Relaxed surfaces of HoTi2Ga4 (I4/mmm)

Miller indices refer to the conventional cell with roughly a = 6.7 Å, c = 5.4 Å. A slab's termination, or an adsorbate's site, needn't be the most stable one. Unless it was free, the lattice is the bulk crystal's, which may come from another functional.

A (101) slab (24 Ga, 6 Ho and 12 Ti atoms), relaxed in r2SCAN:
42
Lattice="6.6585 0 0 0 8.6581 0 0 0 26.4508" pbc="T T F"
Ga 1.269 1.072 7.769
Ga 5.39 1.072 7.769
Ga 2.061 5.401 7.769
Ga 4.598 5.401 7.769
Ti 3.329 2.817 7.905
Ti 0 7.146 7.905
Ho 0 3.62 8.834
Ho 3.329 7.949 8.834
Ti 0 0.094 10.051
Ti 3.329 4.423 10.051
Ga 2.003 2.015 10.248
Ga 4.656 2.015 10.248
Ga 1.327 6.345 10.248
Ga 5.332 6.345 10.248
Ga 1.29 4.294 11.88
Ga 5.368 4.294 11.88
Ga 2.039 8.623 11.88
Ga 4.62 8.623 11.88
Ti 0 1.847 12.199
Ti 3.329 6.176 12.199
Ho 3.329 2.746 13.225
Ho 0 7.075 13.225
Ti 0 3.644 14.252
Ti 3.329 7.973 14.252
Ga 1.29 1.197 14.571
Ga 5.368 1.197 14.571
Ga 2.039 5.526 14.571
Ga 4.62 5.526 14.571
Ga 2.003 3.476 16.203
Ga 4.656 3.476 16.203
Ga 1.327 7.805 16.203
Ga 5.332 7.805 16.203
Ti 3.329 1.068 16.4
Ti 0 5.397 16.4
Ho 0 1.872 17.617
Ho 3.329 6.201 17.617
Ti 3.329 2.674 18.546
Ti 0 7.003 18.546
Ga 2.061 0.09 18.682
Ga 4.598 0.09 18.682
Ga 1.269 4.42 18.682
Ga 5.39 4.42 18.682

A (101) slab (24 Ga, 6 Ho and 12 Ti atoms), relaxed in r2SCAN:
42
Lattice="6.6585 0 0 0 8.6581 0 0 0 28.1081" pbc="T T F"
Ho 0 0.512 8.004
Ti 3.329 1.061 8.839
Ti 0 5.486 8.839
Ga 1.386 3.012 8.981
Ga 5.272 3.012 8.981
Ga 2.018 7.352 8.975
Ga 4.64 7.352 8.975
Ga 2.03 5.209 10.622
Ga 4.629 5.209 10.622
Ga 1.309 0.88 10.715
Ga 5.349 0.88 10.715
Ti 3.329 2.733 10.915
Ti 0 7.059 10.891
Ho 0 3.556 11.851
Ho 3.329 7.875 11.887
Ti 0 0.101 13.034
Ti 3.329 4.461 12.973
Ga 1.298 6.319 13.215
Ga 5.36 6.319 13.215
Ga 2.017 2.018 13.257
Ga 4.641 2.018 13.257
Ga 1.312 4.265 14.851
Ga 5.346 4.265 14.851
Ga 2.031 8.622 14.893
Ga 4.628 8.622 14.893
Ti 0 1.822 15.136
Ti 3.329 6.182 15.075
Ho 0 7.066 16.222
Ho 3.329 2.727 16.257
Ti 0 3.55 17.193
Ti 3.329 7.882 17.218
Ga 2.02 5.403 17.393
Ga 4.639 5.403 17.393
Ga 1.3 1.074 17.488
Ga 5.359 1.074 17.488
Ga 1.942 3.27 19.127
Ga 4.717 3.27 19.127
Ga 1.311 7.588 19.134
Ga 5.347 7.588 19.134
Ti 3.329 0.797 19.27
Ti 0 5.221 19.269
Ho 3.329 5.769 20.104

A (001) slab (16 Ga, 4 Ho and 8 Ti atoms, net moment 0.7 μB), relaxed in r2SCAN with the first 14 atoms held:
28
Lattice="6.6585 0 0 0 6.6585 0 0 0 25.0248" pbc="T T F"
Ga 1.296 1.296 10.437
Ga 5.362 1.296 10.437
Ho 3.329 3.329 10.437
Ga 1.296 5.362 10.437
Ga 5.362 5.362 10.437
Ti 3.329 0 11.821
Ti 0 3.329 11.821
Ho 0 0 13.204
Ga 2.033 2.033 13.204
Ga 4.626 2.033 13.204
Ga 2.033 4.626 13.204
Ga 4.626 4.626 13.204
Ti 3.329 0 14.588
Ti 0 3.329 14.588
Ho 0 0 7.759
Ga 2.051 2.049 7.874
Ga 4.608 2.049 7.874
Ga 2.051 4.61 7.874
Ga 4.608 4.61 7.874
Ti 3.329 0 8.966
Ti 0 3.329 8.969
Ga 1.297 1.297 15.953
Ga 5.362 1.297 15.953
Ho 3.329 3.329 16.046
Ga 1.297 5.362 15.953
Ga 5.362 5.362 15.953
Ti 3.329 0 17.16
Ti 0 3.329 17.161

A (112) slab (40 Ga, 10 Ho and 20 Ti atoms), relaxed in r2SCAN:
70
Lattice="9.4166 0 0 0 10.9224 0 0 0 26.7404" pbc="T T F"
Ga 4.708 1.866 7.942
Ga 4.708 7.328 7.942
Ga 2.854 0.199 8.688
Ga 6.563 0.199 8.688
Ti 2.375 2.872 8.701
Ti 7.041 2.872 8.701
Ga 2.854 5.66 8.688
Ga 6.563 5.66 8.688
Ti 2.375 8.333 8.701
Ti 7.041 8.333 8.701
Ho 0 0.138 8.776
Ho 0 5.599 8.776
Ga 4.708 4.016 9.61
Ga 4.708 9.477 9.61
Ga 0 3.009 9.976
Ga 0 8.47 9.976
Ga 1.835 1.436 11.002
Ho 4.708 1.437 11.003
Ga 7.582 1.436 11.002
Ti 2.346 4.163 11.001
Ti 7.071 4.163 11.001
Ga 1.835 6.897 11.002
Ho 4.708 6.898 11.003
Ga 7.582 6.897 11.002
Ti 2.346 9.624 11.001
Ti 7.071 9.624 11.001
Ga 0 5.297 11.949
Ga 0 10.758 11.949
Ga 4.708 4.383 12.428
Ga 4.708 9.845 12.428
Ti 2.355 0.073 13.37
Ti 7.062 0.073 13.37
Ho 0 2.804 13.37
Ga 2.873 2.804 13.37
Ga 6.543 2.804 13.37
Ti 2.355 5.535 13.37
Ti 7.062 5.535 13.37
Ho 0 8.265 13.37
Ga 2.873 8.265 13.37
Ga 6.543 8.265 13.37
Ga 4.708 1.225 14.312
Ga 4.708 6.686 14.312
Ga 0 0.311 14.791
Ga 0 5.772 14.791
Ti 2.346 1.445 15.74
Ti 7.071 1.445 15.74
Ga 1.835 4.172 15.738
Ho 4.708 4.171 15.738
Ga 7.582 4.172 15.738
Ti 2.346 6.906 15.74
Ti 7.071 6.906 15.74
Ga 1.835 9.633 15.738
Ho 4.708 9.633 15.738
Ga 7.582 9.633 15.738
Ga 0 2.599 16.764
Ga 0 8.061 16.764
Ga 4.708 1.592 17.13
Ga 4.708 7.053 17.13
Ho 0 0.009 17.964
Ti 2.375 2.736 18.039
Ti 7.041 2.736 18.039
Ho 0 5.47 17.964
Ti 2.375 8.197 18.039
Ti 7.041 8.197 18.039
Ga 2.854 5.409 18.052
Ga 6.563 5.409 18.052
Ga 2.854 10.87 18.052
Ga 6.563 10.87 18.052
Ga 4.708 3.742 18.799
Ga 4.708 9.203 18.799

A (110) slab (24 Ga, 6 Ho and 12 Ti atoms), relaxed in r2SCAN with the first 14 atoms held:
42
Lattice="5.5342 0 0 0 9.4166 0 0 0 27.6313" pbc="T T F"
Ho 0 0 12.378
Ga 2.767 1.833 12.378
Ga 0 2.875 12.378
Ho 2.767 4.708 12.378
Ga 0 6.542 12.378
Ga 2.767 7.583 12.378
Ga 2.767 0 14.212
Ga 0 4.708 14.212
Ti 1.384 2.354 14.732
Ti 4.151 2.354 14.732
Ti 1.384 7.062 14.732
Ti 4.151 7.062 14.732
Ga 0 0 15.253
Ga 2.767 4.708 15.253
Ga 0 1.739 7.639
Ga 2.767 2.969 7.639
Ga 2.767 6.447 7.639
Ga 0 7.677 7.639
Ho 2.767 0 7.675
Ho 0 4.708 7.675
Ga 0 0 9.505
Ga 2.767 4.708 9.505
Ti 1.384 2.354 10.014
Ti 4.151 2.354 10.014
Ti 1.384 7.062 10.014
Ti 4.151 7.062 10.014
Ga 2.767 0 10.556
Ga 0 4.708 10.556
Ho 2.767 0 17.088
Ga 0 1.802 17.09
Ga 2.767 2.906 17.09
Ho 0 4.708 17.088
Ga 2.767 6.51 17.09
Ga 0 7.615 17.09
Ga 0 0 19.221
Ga 2.767 4.708 19.221
Ti 1.384 2.354 19.383
Ti 4.151 2.354 19.383
Ti 1.384 7.062 19.383
Ti 4.151 7.062 19.383
Ga 2.767 0 20.015
Ga 0 4.708 20.015
